Relaxed point defects in CdSiP2 (Pna21)

Each is one defect in a periodic cell, named by the atoms that it adds and removes. Nearby atoms may have rearranged, and its site needn't be the most stable one. Unless it was free, the lattice is the bulk crystal's, which may come from another functional.

One interstitial Cd atom (Cd25P48Si24, charge +1, atomic moments summing to 0.4 μB), relaxed in r2SCAN:
97
Lattice="6.6126 -8.0355 0 -6.6126 -8.0355 0 0 0 -19.2029" pbc="T T T"
Cd -1.965 -11.068 -19.181
Cd -5.183 -9.002 -19.181
Cd 2.555 -10.996 -18.18
P -2.1 -7.227 -16.961
P 1.231 -4.838 -16.956
P 1.132 -12.923 -16.945
P 4.511 -7.223 -16.945
P -1.829 -10.871 -16.629
P -5.096 -9.224 -16.644
P 1.467 -9.186 -16.581
P -1.778 -2.834 -16.634
Si -2.972 -9.046 -15.967
Cd 0.239 -6.97 -15.975
Cd -3.02 -5.068 -15.956
Cd 3.602 -5.024 -15.982
Si 0.385 -3.016 -15.964
Cd 0.255 -15.151 -15.943
Si 0.279 -11.052 -15.925
Si 3.651 -9.03 -15.933
P 0.423 -11.231 -13.701
P -2.871 -8.854 -13.729
P 3.753 -8.855 -13.702
P 0.456 -3.196 -13.725
P 0.655 -6.843 -13.458
P 3.963 -5.208 -13.459
P 0.658 -14.876 -13.445
P -2.649 -5.202 -13.444
Si -0.513 -13.066 -12.787
Cd -3.779 -11.053 -12.761
Cd 2.815 -11.051 -12.766
Cd -0.496 -9.024 -12.767
Si -3.808 -7.03 -12.797
Si 2.803 -7.022 -12.797
Si -0.496 -5.02 -12.8
Cd -0.47 -1.004 -12.766
P -0.422 -12.882 -10.552
P -3.726 -7.207 -10.559
P 2.878 -7.204 -10.558
P -0.424 -4.842 -10.561
P -3.465 -10.877 -10.233
P 3.143 -10.877 -10.238
P -0.161 -9.207 -10.241
P -0.161 -1.173 -10.239
Cd 1.941 -13.069 -9.595
Si -1.299 -11.047 -9.602
Si -4.611 -9.039 -9.6
Si 1.999 -9.041 -9.601
Cd -1.367 -7.02 -9.598
Cd 5.239 -7.024 -9.601
Cd 1.935 -5.029 -9.595
Si -1.304 -3.011 -9.605
P -1.206 -11.23 -7.347
P -4.533 -8.854 -7.34
P 2.081 -8.855 -7.342
P -1.227 -3.195 -7.348
P 5.088 -6.847 -7.052
P 1.79 -13.245 -7.042
P -1.52 -6.849 -7.048
P 1.786 -5.205 -7.041
Cd -3.593 -11.064 -6.455
Si -0.352 -13.07 -6.398
Cd 2.998 -11.066 -6.428
Cd -0.302 -9.019 -6.415
Si -3.655 -7.022 -6.384
Si 2.954 -7.022 -6.391
Si -0.358 -5.027 -6.401
Cd -0.311 -0.985 -6.429
P -0.446 -12.882 -4.153
P -0.448 -4.832 -4.157
P -3.735 -7.206 -4.131
P 2.881 -7.213 -4.141
P -3.932 -10.861 -3.925
P 2.633 -10.869 -3.887
P -0.655 -9.227 -3.873
P -0.667 -1.207 -3.885
Cd 0.48 -15.087 -3.256
Cd 0.49 -7.031 -3.267
Si 0.542 -3.008 -3.291
Si 0.489 -11.054 -3.236
Si 3.797 -9.056 -3.236
Si -2.801 -9.042 -3.226
Cd -2.823 -4.999 -3.188
Cd 3.796 -5.009 -3.197
P 0.38 -11.265 -0.979
P -2.853 -8.883 -0.973
P 3.677 -8.905 -0.973
P 0.646 -3.157 -1.041
P 0.097 -14.981 -0.71
P 0.074 -6.726 -0.73
P 3.477 -5.232 -0.654
P -3.174 -5.184 -0.631
Cd 1.184 -8.851 -0.142
Cd -1.603 -2.976 -0.139
Si 1.211 -13.166 -0.048
Si 4.58 -7.078 -0.006
Si -2.04 -7.025 -0.016
Si 1.341 -5.014 0

One interstitial Si atom (Cd24P48Si25, charge +4), loosely relaxed in r2SCAN:
97
Lattice="6.6126 -8.0355 0 -6.6126 -8.0355 0 0 0 -19.2029" pbc="T T T"
P 1.107 -12.915 -16.996
P 4.515 -7.229 -16.996
P 1.256 -4.783 -17.005
P -2.083 -7.23 -16.831
P -1.802 -10.886 -16.684
P 1.56 -9.33 -16.714
P -5.139 -9.229 -16.698
P -1.756 -2.816 -16.682
Cd 0.636 -7.075 -16.314
Cd -3.136 -4.856 -16.229
Cd 3.633 -5.03 -16.068
Cd 0.255 -15.119 -16.024
Si 0.317 -11.069 -16.007
Si -3.036 -9.146 -16.041
Si 3.68 -9.058 -16.031
Si 0.357 -3.013 -15.989
Si -1.594 -7.027 -14.569
P 0.434 -11.307 -13.773
P 3.777 -8.888 -13.793
P -2.83 -8.763 -13.765
P 0.485 -3.15 -13.74
P 0.626 -14.881 -13.488
P 0.515 -6.857 -13.462
P -2.578 -5.285 -13.497
P 3.949 -5.246 -13.534
Si 2.86 -7.093 -12.851
Si -0.546 -13.09 -12.777
Cd 2.739 -10.959 -12.766
Si -3.928 -7.024 -12.681
Si -0.441 -4.923 -12.7
Cd -0.482 -1.001 -12.731
Cd -3.815 -11.219 -12.642
Cd -0.385 -9.222 -12.62
P -0.447 -12.866 -10.557
P 2.812 -7.196 -10.628
P -3.727 -7.176 -10.493
P -0.394 -4.819 -10.496
P 3.153 -10.904 -10.269
P -3.466 -10.824 -10.214
P -0.169 -9.188 -10.156
P -0.187 -1.141 -10.227
Si -1.307 -11.042 -9.555
Si 2.014 -9.053 -9.596
Cd 5.199 -6.988 -9.589
Si -1.301 -2.985 -9.567
Cd 1.9 -13.039 -9.535
Si -4.645 -9.009 -9.549
Cd -1.358 -6.984 -9.532
Cd 1.983 -5.003 -9.534
P -1.229 -11.214 -7.317
P 2.099 -8.852 -7.35
P -4.538 -8.845 -7.308
P -1.23 -3.172 -7.325
P 5.086 -6.834 -7.059
P 1.785 -13.227 -7.015
P -1.519 -6.838 -7.015
P 1.791 -5.188 -7.016
Si -0.361 -13.056 -6.383
Cd 3 -11.055 -6.393
Cd -3.61 -11.048 -6.381
Cd -0.291 -9.005 -6.402
Si -3.658 -7.004 -6.362
Si 2.961 -7.011 -6.386
Si -0.359 -5.012 -6.379
Cd -0.318 -0.96 -6.404
P -0.445 -12.871 -4.146
P -3.736 -7.185 -4.115
P 2.872 -7.203 -4.148
P -0.427 -4.822 -4.135
P 2.653 -10.858 -3.867
P -3.948 -10.838 -3.852
P -0.649 -9.212 -3.867
P -0.656 -1.174 -3.882
Cd 0.485 -15.063 -3.236
Si 0.502 -11.042 -3.246
Si -2.79 -9.013 -3.227
Si 3.812 -9.03 -3.246
Cd 0.495 -7.029 -3.244
Cd -2.803 -4.99 -3.207
Cd 3.793 -5.003 -3.23
Si 0.512 -2.982 -3.247
P 0.414 -11.225 -1
P 3.731 -8.845 -0.999
P 0.434 -3.158 -0.999
P -2.858 -8.82 -0.947
P 0.15 -14.899 -0.692
P 0.204 -6.842 -0.661
P 3.482 -5.171 -0.679
P -3.15 -5.139 -0.614
Si 1.263 -13.063 -0.064
Cd -1.934 -11.029 -0.071
Cd 1.383 -9.067 -0.101
Cd -5.24 -9.015 -0.082
Si 4.609 -7.016 -0.06
Si -1.948 -6.945 -0.139
Si 1.329 -4.978 -0.079
Cd -1.906 -2.953 -0.066

One interstitial Si atom (Cd24P48Si25, charge +3, atomic moments summing to 0.5 μB), relaxed in r2SCAN:
97
Lattice="6.6126 -8.0355 0 -6.6126 -8.0355 0 0 0 -19.2029" pbc="T T T"
P 1.135 -12.906 -16.988
P 4.522 -7.225 -16.986
P 1.272 -4.783 -17.004
P -2.067 -7.233 -16.876
P -1.793 -10.887 -16.683
P 1.568 -9.313 -16.717
P -5.131 -9.219 -16.701
P -1.755 -2.812 -16.672
Cd 0.605 -7.066 -16.288
Cd -3.112 -4.87 -16.172
Si -3.02 -9.134 -16.054
Cd 0.269 -15.107 -16.02
Si 0.333 -11.059 -16.01
Si 3.679 -9.051 -16.013
Cd 3.64 -5.029 -16.044
Si 0.366 -3.008 -15.997
Si -1.629 -7.032 -14.542
P 0.432 -11.284 -13.772
P 3.755 -8.866 -13.772
P -2.89 -8.804 -13.754
P 0.478 -3.147 -13.746
P 0.607 -14.88 -13.478
P 0.58 -6.84 -13.518
P -2.62 -5.253 -13.467
P 3.952 -5.23 -13.509
Si -0.542 -13.071 -12.786
Cd 2.745 -10.966 -12.762
Si 2.839 -7.061 -12.811
Cd -3.809 -11.168 -12.671
Cd -0.395 -9.169 -12.662
Si -3.939 -7.027 -12.695
Si -0.436 -4.941 -12.737
Cd -0.507 -1.003 -12.74
P -0.438 -12.868 -10.56
P 2.864 -7.206 -10.584
P -3.732 -7.191 -10.501
P -0.391 -4.828 -10.521
P 3.157 -10.897 -10.26
P -3.462 -10.845 -10.215
P -0.16 -9.193 -10.182
P -0.174 -1.152 -10.233
Cd 1.909 -13.044 -9.551
Si -1.301 -11.045 -9.566
Si -4.636 -9.027 -9.557
Si 2.02 -9.047 -9.592
Cd -1.356 -6.993 -9.555
Cd 5.23 -6.999 -9.576
Cd 1.979 -5.022 -9.55
Si -1.294 -2.994 -9.578
P -1.219 -11.218 -7.323
P -4.537 -8.851 -7.313
P 2.091 -8.854 -7.344
P -1.224 -3.182 -7.331
P 1.789 -13.228 -7.023
P -1.52 -6.838 -7.026
P 5.089 -6.834 -7.046
P 1.792 -5.19 -7.024
Si -0.354 -13.058 -6.38
Cd -3.604 -11.053 -6.393
Cd 3.003 -11.055 -6.399
Cd -0.296 -9.007 -6.403
Si -3.658 -7.009 -6.37
Si 2.957 -7.013 -6.387
Si -0.354 -5.018 -6.38
Cd -0.315 -0.968 -6.406
P -0.444 -12.869 -4.144
P -3.736 -7.191 -4.125
P 2.869 -7.206 -4.148
P -0.433 -4.827 -4.136
P 2.652 -10.855 -3.872
P -3.954 -10.843 -3.864
P -0.651 -9.212 -3.871
P -0.656 -1.175 -3.883
Cd 0.487 -15.062 -3.23
Si 0.502 -11.039 -3.244
Si -2.795 -9.021 -3.23
Si 3.813 -9.031 -3.241
Cd 0.491 -7.029 -3.225
Cd -2.81 -4.993 -3.204
Cd 3.791 -5.005 -3.226
Si 0.508 -2.987 -3.246
P 0.411 -11.221 -0.998
P -2.871 -8.832 -0.964
P 3.731 -8.848 -0.994
P 0.426 -3.164 -1.001
P 0.151 -14.892 -0.688
P 0.177 -6.842 -0.654
P 3.473 -5.177 -0.679
P -3.153 -5.146 -0.629
Si 1.272 -13.056 -0.057
Cd -1.941 -11.031 -0.064
Cd 1.376 -9.056 -0.092
Cd -5.246 -9.02 -0.076
Si -1.982 -6.967 -0.101
Si 4.608 -7.017 -0.051
Si 1.317 -4.985 -0.071
Cd -1.915 -2.964 -0.049

P in place of one Cd atom (Cd23P49Si24, charge +3), relaxed in r2SCAN:
96
Lattice="6.6126 -8.0355 0 -6.6126 -8.0355 0 0 0 -19.2029" pbc="T T T"
Si 4.621 -7.064 -19.2
Cd -1.911 -11.058 -19.142
P 1.222 -12.894 -16.955
P 1.253 -4.826 -16.975
P 4.546 -7.253 -16.896
P -2.045 -7.196 -16.946
P -5.04 -9.223 -16.67
P 1.551 -9.207 -16.691
P -1.746 -2.864 -16.683
P -1.716 -10.864 -16.492
Cd 0.341 -7.025 -16.073
Cd -3.004 -4.999 -16.096
Cd 3.619 -5.022 -16.068
Cd 0.33 -15.114 -16.05
Si 0.47 -11.026 -16.016
Si 3.666 -9.136 -16.031
Si -2.92 -9.012 -15.979
Si 0.396 -2.996 -16.026
P 0.495 -3.141 -13.774
P 3.674 -9.028 -13.67
P -2.823 -8.731 -13.735
P 0.625 -11.192 -13.644
P 0.627 -14.886 -13.489
P 0.619 -6.781 -13.521
P 4.014 -5.26 -13.517
P -2.758 -4.988 -13.464
Cd -3.748 -11.036 -12.793
P 2.809 -11.039 -12.782
Cd -0.465 -8.967 -12.762
Si -3.884 -6.987 -12.751
Si 2.742 -7.004 -12.754
Si -0.481 -4.91 -12.813
Cd -0.478 -1.017 -12.773
Si -0.468 -13.093 -12.734
P -0.414 -4.853 -10.593
P -0.443 -12.883 -10.523
P 3.07 -10.899 -10.455
P -3.735 -7.196 -10.54
P 2.86 -7.182 -10.55
P -3.479 -10.874 -10.269
P -0.223 -9.2 -10.26
P -0.18 -1.147 -10.265
Si 1.919 -9.003 -9.662
Si -1.273 -3.015 -9.682
Cd 1.894 -13.108 -9.558
Si -1.333 -11.047 -9.579
Si -4.624 -9.049 -9.591
Cd -1.381 -7.001 -9.565
Cd 5.22 -7.021 -9.558
Cd 1.938 -4.995 -9.558
P 2.089 -8.892 -7.411
P -1.288 -3.207 -7.427
P -1.241 -11.234 -7.336
P -4.553 -8.882 -7.341
P 1.787 -13.247 -7.033
P -1.53 -6.875 -7.042
P 5.087 -6.852 -7.041
P 1.766 -5.209 -7.042
Si -0.363 -13.066 -6.379
Cd -3.619 -11.076 -6.374
Cd 2.969 -11.068 -6.375
Cd -0.298 -9.043 -6.403
Si -3.668 -7.048 -6.373
Si 2.947 -7.034 -6.406
Si -0.388 -5.038 -6.412
Cd -0.338 -1.01 -6.424
P 2.849 -7.231 -4.16
P -0.458 -4.833 -4.169
P -0.441 -12.891 -4.137
P -3.752 -7.234 -4.126
P -3.951 -10.887 -3.853
P 2.645 -10.876 -3.86
P -0.651 -9.232 -3.873
P -0.658 -1.201 -3.893
Cd 0.475 -15.09 -3.19
Si 0.495 -11.055 -3.222
Si -2.794 -9.061 -3.208
Si 3.808 -9.048 -3.236
Cd 0.469 -7.029 -3.216
Cd -2.825 -5.032 -3.203
Cd 3.797 -5.046 -3.174
Si 0.506 -3.018 -3.236
P 0.418 -11.236 -0.97
P 3.737 -8.877 -0.983
P 0.434 -3.19 -0.986
P -2.85 -8.885 -0.944
P 0.167 -6.852 -0.666
P -3.147 -5.201 -0.656
P 0.164 -14.913 -0.635
P 3.498 -5.204 -0.612
Cd 1.368 -9.042 -0.079
Cd -1.93 -3.022 -0.063
Si 1.305 -13.064 -0.033
Cd -5.219 -9.054 -0.041
Si -1.99 -7.023 -0.025
Si 1.316 -5.019 -0.037

P in place of one Cd atom (Cd23P49Si24, charge +1), loosely relaxed in r2SCAN:
96
Lattice="6.6126 -8.0355 0 -6.6126 -8.0355 0 0 0 -19.2029" pbc="T T T"
Si 1.388 -13.025 -19.194
Cd -1.888 -11.055 -19.191
Cd -5.304 -8.994 -19.19
Si -1.98 -7.147 -19.193
Si 1.211 -5.051 -19.159
P 4.571 -7.169 -16.972
P 1.278 -12.867 -16.939
P -2.057 -7.255 -16.94
P 1.237 -4.881 -16.919
P -1.724 -2.83 -16.847
P -5.067 -9.221 -16.652
P 1.536 -9.226 -16.686
P -1.761 -10.878 -16.643
Si 3.675 -9.021 -16.083
Cd -2.941 -5.012 -16.056
Cd 0.338 -15.07 -16.003
Si 0.383 -11.046 -15.983
Si -2.933 -9.07 -15.969
Cd 0.31 -7.086 -15.979
Cd 3.635 -5.002 -15.985
Si 0.405 -3.018 -16.034
P 3.787 -8.891 -13.814
P 0.406 -3.192 -13.789
P 0.453 -11.224 -13.739
P -2.87 -8.871 -13.728
P 0.662 -14.87 -13.473
P 0.669 -6.866 -13.468
P -2.627 -5.21 -13.513
P 3.964 -5.211 -13.463
Si -0.498 -13.052 -12.811
Cd -3.818 -11.061 -12.786
Cd 2.84 -11.063 -12.802
Cd -0.491 -9.045 -12.772
Si 2.827 -7.062 -12.85
Si -3.801 -7.025 -12.828
Si -0.491 -5.036 -12.837
Cd -0.468 -0.989 -12.785
P -0.419 -12.876 -10.564
P -3.721 -7.197 -10.575
P 2.895 -7.234 -10.597
P -0.414 -4.843 -10.591
P 3.153 -10.89 -10.265
P -0.158 -1.168 -10.251
P -3.475 -10.885 -10.246
P -0.165 -9.212 -10.239
Cd 1.94 -13.067 -9.589
Si -1.312 -11.051 -9.6
Si 2.004 -9.057 -9.617
Si -4.606 -9.039 -9.613
Cd -1.363 -7.014 -9.602
Cd 5.241 -7.017 -9.601
Cd 1.944 -5.054 -9.612
Si -1.296 -3.016 -9.62
P 2.069 -8.865 -7.35
P -1.232 -3.193 -7.353
P -1.263 -11.23 -7.333
P -4.53 -8.851 -7.342
P 1.773 -13.226 -7.028
P -1.535 -6.842 -7.041
P 5.074 -6.844 -7.043
P 1.769 -5.209 -7.045
Si -0.375 -13.055 -6.386
Cd -3.662 -11.069 -6.376
Cd 3 -11.055 -6.395
Cd -0.321 -9.025 -6.421
Si -3.672 -7.01 -6.378
Si 2.935 -7.029 -6.391
Si -0.372 -5.023 -6.389
Cd -0.309 -0.982 -6.443
P -0.473 -12.863 -4.138
P -3.76 -7.211 -4.125
P 2.825 -7.207 -4.137
P -0.484 -4.845 -4.131
P -0.701 -9.242 -3.873
P -0.69 -1.155 -3.895
P -4.073 -10.863 -3.79
P 2.646 -10.854 -3.844
Cd 0.475 -15.046 -3.203
Si 0.491 -11.041 -3.214
Si -2.847 -9.053 -3.205
Si 3.797 -9.012 -3.217
Cd 0.441 -7.049 -3.202
Cd -2.845 -5.02 -3.151
Cd 3.754 -5.009 -3.213
Si 0.371 -2.989 -3.2
P 0.475 -11.21 -0.961
P -2.928 -8.937 -0.965
P 3.888 -8.794 -0.95
P 0.191 -3.171 -0.846
P 0.188 -14.806 -0.663
P 0.173 -6.923 -0.653
P 3.374 -5.111 -0.672
P -3.029 -5.253 -0.591
Cd 1.498 -9.06 -0.033
Si 4.62 -6.891 -0.017
P -1.982 -2.988 -0.029

P in place of one Cd atom (Cd23P49Si24, charge +2, atomic moments summing to 0.5 μB), loosely relaxed in r2SCAN:
96
Lattice="6.6126 -8.0355 0 -6.6126 -8.0355 0 0 0 -19.2029" pbc="T T T"
Si 1.351 -12.981 -19.184
Cd -1.926 -11.029 -19.193
Cd -5.288 -8.982 -19.174
Si -1.95 -7.079 -19.168
Si 4.66 -6.939 -19.186
Si 1.253 -5.063 -19.156
P 4.581 -7.187 -16.952
P 1.26 -12.862 -16.934
P -2.056 -7.235 -16.928
P 1.258 -4.889 -16.924
P -1.739 -2.856 -16.863
P -5.073 -9.218 -16.651
P 1.523 -9.223 -16.668
P -1.769 -10.873 -16.648
Si 3.661 -9.027 -16.072
Cd 0.343 -15.072 -15.977
Si 0.369 -11.042 -15.969
Si -2.937 -9.066 -15.967
Cd 0.311 -7.075 -15.96
Cd -2.973 -5.027 -16.019
Cd 3.65 -5.003 -15.969
Si 0.417 -3.028 -16.048
P 3.786 -8.901 -13.806
P 0.386 -3.19 -13.806
P 0.445 -11.224 -13.731
P -2.875 -8.868 -13.729
P 0.658 -14.869 -13.462
P 0.663 -6.869 -13.459
P -2.636 -5.205 -13.496
P 3.955 -5.214 -13.454
Si -0.506 -13.052 -12.802
Cd -3.827 -11.058 -12.788
Cd 2.828 -11.059 -12.785
Cd -0.499 -9.047 -12.763
Si 2.821 -7.067 -12.846
Si -3.806 -7.026 -12.818
Si -0.493 -5.036 -12.834
Cd -0.466 -0.989 -12.778
P -0.423 -12.877 -10.559
P -3.719 -7.203 -10.571
P 2.895 -7.238 -10.595
P -0.406 -4.84 -10.591
P 3.151 -10.89 -10.256
P -3.479 -10.889 -10.248
P -0.166 -9.212 -10.237
P -0.156 -1.168 -10.249
Cd 1.939 -13.07 -9.601
Si -1.315 -11.05 -9.603
Si 2.002 -9.057 -9.616
Si -4.605 -9.043 -9.609
Cd -1.359 -7.012 -9.609
Cd 5.239 -7.02 -9.602
Cd 1.951 -5.057 -9.604
Si -1.294 -3.015 -9.624
P -1.224 -3.196 -7.356
P -1.264 -11.232 -7.337
P -4.526 -8.855 -7.337
P 2.065 -8.868 -7.347
P 1.768 -13.231 -7.042
P -1.535 -6.841 -7.048
P 5.075 -6.849 -7.042
P 1.779 -5.22 -7.031
Cd -0.308 -0.982 -6.455
Si -0.377 -13.057 -6.397
Cd -3.656 -11.074 -6.379
Cd 3 -11.064 -6.435
Cd -0.328 -9.024 -6.436
Si -3.673 -7.006 -6.391
Si 2.942 -7.045 -6.381
Si -0.367 -5.027 -6.399
P -0.473 -12.862 -4.148
P -3.767 -7.201 -4.133
P 2.84 -7.224 -4.113
P -0.465 -4.848 -4.138
P 2.627 -10.865 -3.875
P -0.705 -9.234 -3.883
P -0.686 -1.164 -3.893
P -4.054 -10.856 -3.774
Cd 0.467 -15.043 -3.224
Si 0.477 -11.037 -3.231
Si 3.8 -9.063 -3.232
Si -2.843 -9.029 -3.208
Cd 0.449 -7.055 -3.22
Cd -2.834 -5.007 -3.216
Cd 3.766 -5.011 -3.234
Si 0.389 -2.991 -3.222
P 0.432 -11.194 -0.977
P -2.934 -8.85 -0.961
P 3.845 -8.871 -0.92
P 0.233 -3.167 -0.855
P 0.209 -14.813 -0.676
P 0.184 -6.903 -0.666
P 3.41 -5.167 -0.686
P -3.031 -5.154 -0.624
Cd 1.43 -9.069 0.001
P -1.905 -2.999 -0.025

Cd in place of one P atom (Cd25P47Si24, charge +1), relaxed in r2SCAN:
96
Lattice="6.6126 -8.0355 0 -6.6126 -8.0355 0 0 0 -19.2029" pbc="T T T"
Cd -5.256 -9.009 -19.2
P 1.206 -12.731 -17.004
P -2.091 -7.159 -16.97
P 4.596 -7.141 -16.959
P 1.28 -4.752 -16.955
P 1.607 -8.994 -16.909
P -1.768 -10.788 -16.703
P -1.793 -2.785 -16.662
P -5.113 -9.14 -16.634
Si 0.444 -10.751 -16.243
Si 3.671 -8.972 -16.073
Cd 0.308 -6.955 -16.098
Cd -3.038 -4.953 -16.083
Cd 0.342 -14.95 -15.99
Si -2.956 -9.007 -16.038
Cd 3.674 -4.948 -15.995
Si 0.348 -2.95 -16.007
Cd 0.337 -11.337 -13.848
P -2.904 -8.914 -13.764
P 3.641 -8.855 -13.8
P 0.4 -3.189 -13.757
P 0.622 -6.792 -13.546
P -2.725 -5.255 -13.526
P 0.603 -14.935 -13.424
P 3.961 -5.265 -13.42
Cd -3.836 -11.12 -12.783
Si -3.865 -7.09 -12.795
Si 2.743 -7.041 -12.802
Si -0.559 -5.011 -12.847
Cd -0.559 -1.038 -12.794
Cd 3.142 -11.027 -12.674
Cd -0.665 -8.723 -12.618
Si -0.573 -13.214 -12.521
P -3.745 -7.264 -10.559
P 2.82 -7.266 -10.564
P -0.468 -4.91 -10.595
P -0.522 -13.075 -10.322
P -0.174 -9.358 -10.257
P -0.198 -1.254 -10.262
P 3.113 -10.951 -10.172
P -3.504 -10.936 -10.248
Cd 1.9 -13.151 -9.557
Si -4.645 -9.098 -9.604
Si 1.972 -9.093 -9.583
Cd -1.379 -7.104 -9.595
Cd 1.89 -5.08 -9.592
Si -1.314 -3.09 -9.581
Si -1.366 -11.16 -9.546
Cd 5.138 -7.218 -9.469
P -4.546 -8.891 -7.354
P -1.261 -11.26 -7.302
P 2.053 -8.891 -7.332
P -1.235 -3.235 -7.333
P -1.535 -6.88 -7.056
P 1.773 -13.269 -7.015
P 5.069 -6.906 -6.965
P 1.771 -5.236 -7.044
Si -0.375 -13.1 -6.37
Cd -3.649 -11.092 -6.386
Cd 2.99 -11.09 -6.395
Cd -0.333 -9.049 -6.392
Si -3.675 -7.055 -6.388
Si 2.925 -7.052 -6.362
Si -0.364 -5.062 -6.382
Cd -0.297 -1.043 -6.393
P -0.448 -12.883 -4.135
P -3.752 -7.224 -4.149
P 2.837 -7.221 -4.126
P -0.455 -4.841 -4.145
P -3.973 -10.869 -3.864
P 2.645 -10.856 -3.871
P -0.673 -9.225 -3.869
P -0.65 -1.193 -3.879
Cd 0.486 -15.075 -3.196
Si 0.494 -11.042 -3.236
Si -2.819 -9.042 -3.218
Si 3.819 -9.036 -3.232
Cd 0.458 -7.032 -3.207
Cd -2.835 -5.019 -3.212
Cd 3.785 -5.024 -3.204
Si 0.496 -3.01 -3.218
P 0.398 -11.197 -1.001
P -2.902 -8.833 -0.977
P 3.773 -8.847 -0.995
P 0.424 -3.154 -0.971
P 0.164 -14.863 -0.664
P 0.128 -6.787 -0.682
P -3.153 -5.161 -0.676
P 3.457 -5.178 -0.667
Cd 1.374 -8.97 -0.234
Cd -1.972 -11.022 -0.054
Si 1.301 -13.017 -0.049
Si -2.016 -6.995 -0.036
Si 4.622 -6.995 -0.025
Si 1.302 -4.979 -0.018
Cd -1.94 -2.993 -0.019

Cd in place of one P atom (Cd25P47Si24, charge +3), relaxed in r2SCAN:
96
Lattice="6.6126 -8.0355 0 -6.6126 -8.0355 0 0 0 -19.2029" pbc="T T T"
P 4.527 -7.196 -16.951
P 1.224 -4.82 -16.959
P 1.22 -12.864 -16.947
P -2.089 -7.188 -16.95
P -1.809 -10.844 -16.698
P -5.103 -9.201 -16.669
P 1.526 -9.213 -16.653
P -1.788 -2.82 -16.637
Si 0.323 -11.023 -16.056
Cd 0.309 -7.038 -16.092
Cd 3.608 -4.981 -16.067
Cd 0.299 -15.075 -16.048
Si -2.967 -9.033 -16.036
Si 3.664 -9.035 -16.008
Cd -3.003 -4.992 -16.036
Si 0.362 -2.988 -16.017
P 0.333 -11.205 -13.799
P -2.884 -8.859 -13.785
P 0.46 -3.174 -13.763
P 3.769 -8.839 -13.723
P 0.666 -14.871 -13.485
P 0.656 -6.838 -13.532
P 3.962 -5.214 -13.507
P -2.622 -5.207 -13.416
Cd 2.751 -11.098 -13.254
Si -0.515 -13.069 -12.865
Cd -0.518 -8.985 -12.875
Si -3.806 -7.047 -12.86
Si 2.778 -7.009 -12.86
Si -0.442 -5.006 -12.864
Cd -3.774 -11.059 -12.833
Cd -0.45 -1 -12.817
P -0.433 -12.832 -10.613
P -3.655 -7.269 -10.616
P 2.881 -7.181 -10.599
P -0.324 -4.916 -10.599
P -3.454 -10.89 -10.284
Cd 3.201 -10.822 -10.298
P -0.269 -9.2 -10.326
P -0.1 -1.157 -10.265
Si -1.32 -11.045 -9.567
Si -4.53 -9.055 -9.586
Cd 5.234 -7.011 -9.577
Cd 1.689 -13.47 -9.508
Si 1.733 -8.735 -9.528
Cd -1.378 -6.972 -9.539
Cd 2.029 -5.004 -9.517
Si -0.894 -3.086 -9.521
P -1.205 -11.211 -7.332
P -4.498 -8.853 -7.341
P 2.065 -8.804 -7.342
P -1.159 -3.191 -7.327
P 1.838 -13.209 -7.038
P -1.481 -6.848 -7.027
P 5.127 -6.826 -7.044
P 1.819 -5.174 -7.007
Si -0.331 -13.036 -6.366
Cd 3.015 -11.014 -6.392
Si -3.623 -7.025 -6.36
Cd -0.263 -0.95 -6.366
Cd -3.579 -11.035 -6.344
Cd -0.32 -9.033 -6.329
Si 2.997 -6.981 -6.343
Si -0.324 -5.043 -6.319
P -0.417 -12.867 -4.137
P -3.732 -7.192 -4.13
P 2.886 -7.201 -4.123
P -0.428 -4.835 -4.101
P 2.664 -10.841 -3.883
P -0.637 -1.178 -3.866
P -3.944 -10.847 -3.841
P -0.639 -9.207 -3.831
Cd 0.498 -15.061 -3.17
Si 0.52 -11.035 -3.206
Si -2.793 -9.018 -3.195
Si 3.832 -9.029 -3.204
Cd 0.507 -7.025 -3.153
Cd -2.818 -4.993 -3.168
Cd 3.814 -4.999 -3.168
Si 0.521 -2.995 -3.199
P 0.436 -11.21 -0.969
P 3.733 -8.855 -0.966
P -2.888 -8.833 -0.96
P 0.419 -3.17 -0.964
P 0.16 -14.88 -0.647
P 0.167 -6.844 -0.634
P -3.148 -5.165 -0.643
P 3.467 -5.18 -0.647
Cd -1.94 -11.023 -0.054
Si 1.302 -13.045 -0.011
Cd -5.249 -9.027 -0.019
Cd 1.373 -9.03 -0.014
Si -2 -6.997 -0.015
Si 4.611 -7.016 -0.018
Si 1.304 -5 -0.018
Cd -1.938 -2.989 -0.001
